Relaxed structures: P42/mmc PtS(101) on Fm-3m KCl(100)

4 cells of PtS(101) on 5 of KCl(100), with [12-1] along [01-3]; the film is strained by +0.4% and −0.9% in the plane and +0.6% along its normal. The learned potential PET-MAD placed the film on the substrate, for up to three pairs of terminations. DFT then relaxed up to 6 Å on each side of the interface, with the rest of the substrate held and the rest of the film rigid, and the same atoms of each slab alone.

The interface (30 Cl, 30 K, 64 Pt and 64 S atoms), relaxed in r2SCAN+rVV10:
188
Lattice="4.4126 8.8252 0 -8.8252 4.4126 0 0 0 56" pbc="T T F"
Cl -0.002 0.002 7.458
K -2.207 2.208 7.483
Cl -4.415 4.414 7.458
Cl -0.002 4.414 7.458
K -6.62 6.621 7.483
K -2.207 6.621 7.483
K 2.205 6.621 7.483
Cl -4.415 8.827 7.458
Cl -0.002 8.827 7.458
K -2.207 11.033 7.483
Cl -2.204 2.209 10.576
K -8.818 4.418 10.576
K -4.405 4.418 10.576
K 0.007 4.418 10.576
Cl -6.617 6.622 10.576
Cl -2.204 6.622 10.576
Cl 2.209 6.622 10.576
K -4.405 8.83 10.576
K 0.007 8.83 10.576
Cl -2.204 11.035 10.576
Cl 0 0 13.7
K -2.206 2.206 13.7
Cl -4.413 4.413 13.7
Cl 0 4.413 13.7
K -6.619 6.619 13.7
K -2.206 6.619 13.7
K 2.206 6.619 13.7
Cl -4.413 8.825 13.7
Cl 0 8.825 13.7
K -2.206 11.031 13.7
K 0 0 16.82
Cl -2.206 2.206 16.82
K -4.413 4.413 16.82
K 0 4.413 16.82
Cl -6.619 6.619 16.82
Cl -2.206 6.619 16.82
Cl 2.206 6.619 16.82
K -4.413 8.825 16.82
K 0 8.825 16.82
Cl -2.206 11.031 16.82
K -2.185 11.04 19.846
K -2.251 2.235 19.942
Cl -4.402 4.391 19.932
K -6.576 6.604 19.931
K -2.237 6.622 19.9
K 2.216 6.599 19.914
Cl -4.427 8.874 19.915
Cl -0.074 0.037 20.015
Cl 0.006 4.399 20.03
Cl 0.068 8.778 20.042
Cl -2.125 11.014 22.739
Cl -2.331 6.425 22.845
Cl -6.509 6.821 22.919
K -4.24 8.871 23.105
K -8.653 4.59 23.19
K -0.013 4.352 23.261
K -0.229 8.636 23.348
K -4.652 4.437 23.444
Cl -2.631 1.963 24.156
Cl 2.654 6.771 24.219
S 0.078 2.278 25.822
S -3.28 12.181 25.828
S -2.203 8.86 25.902
S -1.075 5.556 25.971
Pt -2.019 1.705 26.508
Pt 3.476 7.06 26.523
Pt 0.704 4.312 26.743
Pt -3.061 4.864 26.698
Pt -7.049 5.398 26.733
Pt -0.414 7.631 26.721
Pt -4.179 8.162 26.684
Pt -1.543 10.922 26.711
S -5.197 4.175 27.349
S 0.334 9.745 27.324
S 1.428 6.402 27.369
S -6.281 7.475 27.354
S -1.517 1.721 28.722
S -4.831 11.654 28.721
S -2.628 5.035 28.881
S -3.726 8.342 28.862
Pt -0.802 3.795 29.522
Pt -8.529 4.901 29.491
Pt -1.901 7.116 29.544
Pt -3.011 10.426 29.508
Pt -4.686 4.341 29.602
Pt 1.953 6.569 29.589
Pt -5.783 7.653 29.602
Pt 0.852 9.877 29.571
S 0.97 2.541 30.354
S -6.763 3.661 30.355
S -0.111 5.862 30.361
S -1.217 9.194 30.354
S -4.223 4.494 31.859
S 2.396 6.701 31.859
S -5.326 7.804 31.859
S 1.293 10.01 31.859
Pt -2.428 3.251 32.633
Pt -6.29 3.808 32.633
Pt 0.328 6.015 32.633
Pt -3.531 6.561 32.633
Pt -7.394 7.118 32.633
Pt 3.088 8.767 32.633
Pt -0.775 9.324 32.633
Pt -4.634 9.87 32.633
S -0.634 2.012 33.407
S -1.737 5.321 33.407
S -2.84 8.631 33.407
S -3.944 11.94 33.407
S -5.837 3.956 34.9
S 0.782 6.162 34.9
S -6.94 7.266 34.9
S -0.321 9.472 34.9
Pt -0.183 2.167 35.673
Pt -4.042 2.713 35.673
Pt -1.286 5.477 35.673
Pt -5.145 6.023 35.673
Pt 1.474 8.229 35.673
Pt -2.389 8.786 35.673
Pt -6.248 9.332 35.673
Pt -3.492 12.096 35.673
S -2.248 1.474 36.447
S -3.351 4.783 36.447
S 3.267 6.989 36.447
S -4.455 8.093 36.447
S 0.271 2.315 37.94
S -0.832 5.625 37.94
S -1.936 8.934 37.94
S -3.039 12.243 37.94
Pt -1.797 1.629 38.713
Pt 0.963 4.381 38.713
Pt -2.9 4.939 38.713
Pt -6.759 5.485 38.713
Pt -0.14 7.691 38.713
Pt -4.003 8.248 38.713
Pt -1.244 11 38.713
Pt -5.106 11.557 38.713
S -4.966 4.245 39.488
S 1.653 6.451 39.488
S -6.069 7.554 39.488
S 0.55 9.761 39.488
S -1.343 1.777 40.98
S -2.447 5.086 40.98
S -3.55 8.396 40.98
S -4.653 11.705 40.98
Pt -0.651 3.843 41.754
Pt -4.514 4.401 41.753
Pt -8.373 4.947 41.754
Pt 2.105 6.607 41.753
Pt -1.755 7.153 41.754
Pt -5.617 7.71 41.753
Pt 1.002 9.916 41.753
Pt -2.858 10.462 41.754
S 1.142 2.604 42.528
S -6.58 3.707 42.528
S 0.039 5.913 42.528
S -1.064 9.223 42.528
S -4.052 4.557 44.012
S 2.567 6.763 44.012
S -5.155 7.867 44.012
S 1.464 10.073 44.012
Pt -2.259 3.315 44.794
Pt -6.111 3.871 44.786
Pt 0.508 6.077 44.786
Pt -3.362 6.624 44.794
Pt -7.214 7.18 44.786
Pt 3.257 8.831 44.794
Pt -0.595 9.387 44.786
Pt -4.465 9.934 44.794
S -0.455 2.078 45.53
S -1.558 5.387 45.53
S -2.661 8.697 45.53
S -3.764 12.006 45.53
S -5.635 4.035 47.056
S 0.984 6.242 47.056
S -6.738 7.345 47.056
S -0.119 9.551 47.056
Pt -0.03 2.222 47.728
Pt -3.8 2.807 47.747
Pt -1.133 5.532 47.728
Pt -4.904 6.117 47.747
Pt 1.715 8.323 47.747
Pt -2.236 8.841 47.728
Pt -6.007 9.426 47.747
Pt -3.339 12.151 47.728
S -2.023 1.561 48.554
S -3.126 4.87 48.554
S 3.492 7.077 48.554
S -4.23 8.18 48.554

The strained slab of P42/mmc PtS(101) alone (64 Pt and 64 S atoms), relaxed in r2SCAN+rVV10:
128
Lattice="4.4126 8.8252 0 -8.8252 4.4126 0 0 0 35.84" pbc="T T F"
S 0.042 2.25 6.583
S -1.061 5.559 6.583
S -2.164 8.868 6.583
S -3.267 12.178 6.583
Pt -1.937 1.589 7.385
Pt 0.702 4.308 7.416
Pt -3.04 4.898 7.385
Pt -7.02 5.411 7.416
Pt -0.401 7.617 7.416
Pt -4.143 8.208 7.385
Pt -1.505 10.927 7.416
Pt -5.246 11.517 7.385
S -5.166 4.19 8.062
S 1.453 6.397 8.062
S -6.269 7.5 8.062
S 0.35 9.706 8.062
S -1.505 1.728 9.559
S -2.608 5.038 9.559
S -3.711 8.347 9.559
S -4.815 11.657 9.559
Pt -0.784 3.807 10.249
Pt -8.506 4.91 10.249
Pt -1.887 7.117 10.249
Pt -2.99 10.426 10.249
Pt -4.66 4.353 10.318
Pt 1.958 6.559 10.318
Pt -5.764 7.662 10.318
Pt 0.855 9.869 10.318
S 0.997 2.562 11.085
S -6.725 3.665 11.085
S -0.106 5.871 11.085
S -1.209 9.181 11.085
S -4.209 4.495 12.589
S 2.409 6.701 12.589
S -5.312 7.804 12.589
S 1.306 10.011 12.589
Pt -2.414 3.252 13.362
Pt -6.277 3.809 13.362
Pt 0.342 6.015 13.362
Pt -3.517 6.561 13.362
Pt -7.38 7.119 13.362
Pt 3.102 8.768 13.362
Pt -0.761 9.325 13.362
Pt -4.62 9.871 13.362
S -0.621 2.012 14.137
S -1.724 5.322 14.137
S -2.827 8.631 14.137
S -3.93 11.941 14.137
S -5.824 3.957 15.629
S 0.795 6.163 15.629
S -6.927 7.266 15.629
S -0.308 9.473 15.629
Pt -0.169 2.168 16.402
Pt -4.028 2.714 16.402
Pt -1.272 5.477 16.402
Pt -5.132 6.023 16.402
Pt 1.487 8.23 16.402
Pt -2.375 8.787 16.402
Pt -6.235 9.333 16.402
Pt -3.479 12.096 16.402
S -2.235 1.474 17.177
S -3.338 4.784 17.177
S 3.281 6.99 17.177
S -4.441 8.093 17.177
S 0.284 2.316 18.669
S -0.819 5.625 18.669
S -1.922 8.934 18.669
S -3.025 12.244 18.669
Pt -1.783 1.63 19.442
Pt 0.976 4.382 19.443
Pt -2.886 4.939 19.442
Pt -6.746 5.485 19.443
Pt -0.127 7.691 19.443
Pt -3.99 8.249 19.442
Pt -1.23 11.001 19.443
Pt -5.093 11.558 19.442
S -4.952 4.245 20.217
S 1.667 6.452 20.217
S -6.055 7.555 20.217
S 0.564 9.761 20.217
S -1.33 1.778 21.709
S -2.433 5.087 21.709
S -3.536 8.396 21.709
S -4.639 11.706 21.709
Pt -0.638 3.844 22.483
Pt -4.501 4.401 22.483
Pt -8.36 4.947 22.483
Pt 2.118 6.607 22.483
Pt -1.741 7.153 22.483
Pt -5.604 7.71 22.483
Pt 1.015 9.917 22.483
Pt -2.844 10.463 22.483
S 1.156 2.604 23.257
S -6.566 3.708 23.257
S 0.052 5.914 23.257
S -1.051 9.223 23.257
S -4.038 4.558 24.741
S 2.581 6.764 24.741
S -5.141 7.867 24.741
S 1.478 10.073 24.741
Pt -2.246 3.315 25.524
Pt -6.097 3.872 25.516
Pt 0.522 6.078 25.516
Pt -3.349 6.625 25.524
Pt -7.2 7.181 25.516
Pt 3.27 8.831 25.524
Pt -0.581 9.387 25.516
Pt -4.452 9.934 25.524
S -0.441 2.079 26.26
S -1.544 5.388 26.26
S -2.647 8.697 26.26
S -3.751 12.007 26.26
S -5.622 4.036 27.785
S 0.997 6.242 27.785
S -6.725 7.345 27.785
S -0.106 9.552 27.785
Pt -0.016 2.223 28.457
Pt -3.787 2.808 28.477
Pt -1.119 5.532 28.457
Pt -4.89 6.117 28.477
Pt 1.729 8.323 28.477
Pt -2.222 8.842 28.457
Pt -5.993 9.427 28.477
Pt -3.325 12.151 28.457
S -2.01 1.562 29.284
S -3.113 4.871 29.284
S 3.506 7.077 29.284
S -4.216 8.18 29.284
